Relaxed surfaces of NdRuSi2 (P21/m)

Miller indices refer to the conventional cell with roughly a = 4.5 Å, b = 4.0 Å, c = 8.2 Å, beta = 102.2°. A slab's termination, or an adsorbate's site, needn't be the most stable one. Unless it was free, the lattice is the bulk crystal's, which may come from another functional.

A (100) slab (6 Nd, 6 Ru and 12 Si atoms), relaxed in r2SCAN:
24
Lattice="4.0835 0 0 0 8.2801 0 0 0 27.8552" pbc="T T F"
Nd 1.021 5.546 8.073
Si 3.063 3.046 8.184
Ru 1.021 2.599 9.108
Si 1.021 0.237 9.275
Si 3.063 7.114 9.728
Ru 3.063 4.699 10.045
Si 1.021 3.891 11.027
Nd 3.063 1.577 11.369
Nd 1.021 6.699 12.142
Si 3.063 4.361 12.454
Ru 1.021 3.58 13.415
Si 1.021 1.204 13.749
Si 3.063 8.025 14.106
Ru 3.063 5.649 14.44
Si 1.021 4.867 15.402
Nd 3.063 2.53 15.713
Nd 1.021 7.651 16.486
Si 3.063 5.338 16.829
Ru 1.021 4.53 17.81
Si 1.021 2.115 18.127
Si 3.063 0.712 18.58
Ru 3.063 6.63 18.747
Si 1.021 6.183 19.671
Nd 3.063 3.683 19.782

A (001) slab (4 Nd, 4 Ru and 8 Si atoms), relaxed in r2SCAN:
16
Lattice="4.0835 0 0 0 4.4745 0 0 0 30.2077" pbc="T T F"
Si 3.063 4.043 7.916
Nd 1.021 1.796 8.523
Ru 3.063 3.824 10.2
Si 3.063 1.622 11.027
Si 1.021 0.125 11.127
Ru 1.021 2.391 11.962
Nd 3.063 4.437 13.495
Si 1.021 2.246 14.354
Si 3.063 2.228 15.854
Nd 1.021 0.038 16.713
Ru 3.063 2.084 18.246
Si 3.063 4.349 19.081
Si 1.021 2.852 19.18
Ru 1.021 0.651 20.008
Nd 3.063 2.679 21.684
Si 1.021 0.432 22.292

A (111) slab (8 Nd, 8 Ru and 16 Si atoms), relaxed in r2SCAN:
32
Lattice="6.0577 0 0 1.4558 9.1168 0 0 0 24.926" pbc="T T F"
Si 5.956 6.44 7.993
Si 1.848 2.934 8.318
Ru 1.64 7.929 8.308
Nd 3.33 0.198 8.386
Nd 4.79 3.749 8.587
Si 3.507 6.572 8.602
Si 0.354 1.094 8.798
Ru 1.669 5.159 9.072
Ru 5.34 6.632 10.325
Si 5.091 1.721 10.82
Si 3.378 5.287 10.833
Nd 2.151 8.019 11.076
Nd 2.085 2.443 11.328
Si 0.863 5.164 11.306
Si 5.166 8.816 11.414
Ru 4.978 3.888 11.845
Ru 2.536 5.229 13.081
Si 2.347 0.3 13.512
Si 6.651 3.953 13.62
Nd 5.428 6.674 13.598
Nd 5.363 1.098 13.85
Si 4.136 3.83 14.093
Si 2.422 7.395 14.106
Ru 2.174 2.485 14.601
Ru 5.845 3.958 15.854
Si 7.16 8.022 16.128
Si 4.006 2.545 16.324
Nd 2.723 5.368 16.339
Nd 4.184 8.919 16.54
Ru 5.874 1.188 16.618
Si 5.666 6.183 16.608
Si 1.558 2.676 16.933

A (010) slab (6 Nd, 6 Ru and 12 Si atoms), relaxed in r2SCAN:
24
Lattice="4.4745 0 0 -1.7558 8.0919 0 0 0 25.7287" pbc="T T F"
Si -0.141 3.887 7.709
Ru 2.093 3.063 7.801
Nd 2.668 6.48 7.799
Si 2.214 0.654 7.854
Ru 0.627 4.944 9.717
Nd 0.059 1.606 9.802
Si 2.814 4.053 9.77
Si 0.472 7.348 9.804
Ru 2.092 3.139 11.846
Si -0.105 3.997 11.816
Nd 2.665 6.438 11.844
Si 2.236 0.728 11.863
Nd 0.054 1.654 13.885
Si 2.824 4.095 13.913
Ru 0.627 4.953 13.883
Si 0.483 7.364 13.866
Si 2.247 0.744 15.925
Nd 2.66 6.486 15.927
Ru 2.092 3.148 16.012
Si -0.095 4.039 15.959
Nd 0.051 1.612 17.93
Ru 0.626 5.029 17.928
Si 0.505 7.438 17.875
Si 2.86 4.205 18.02
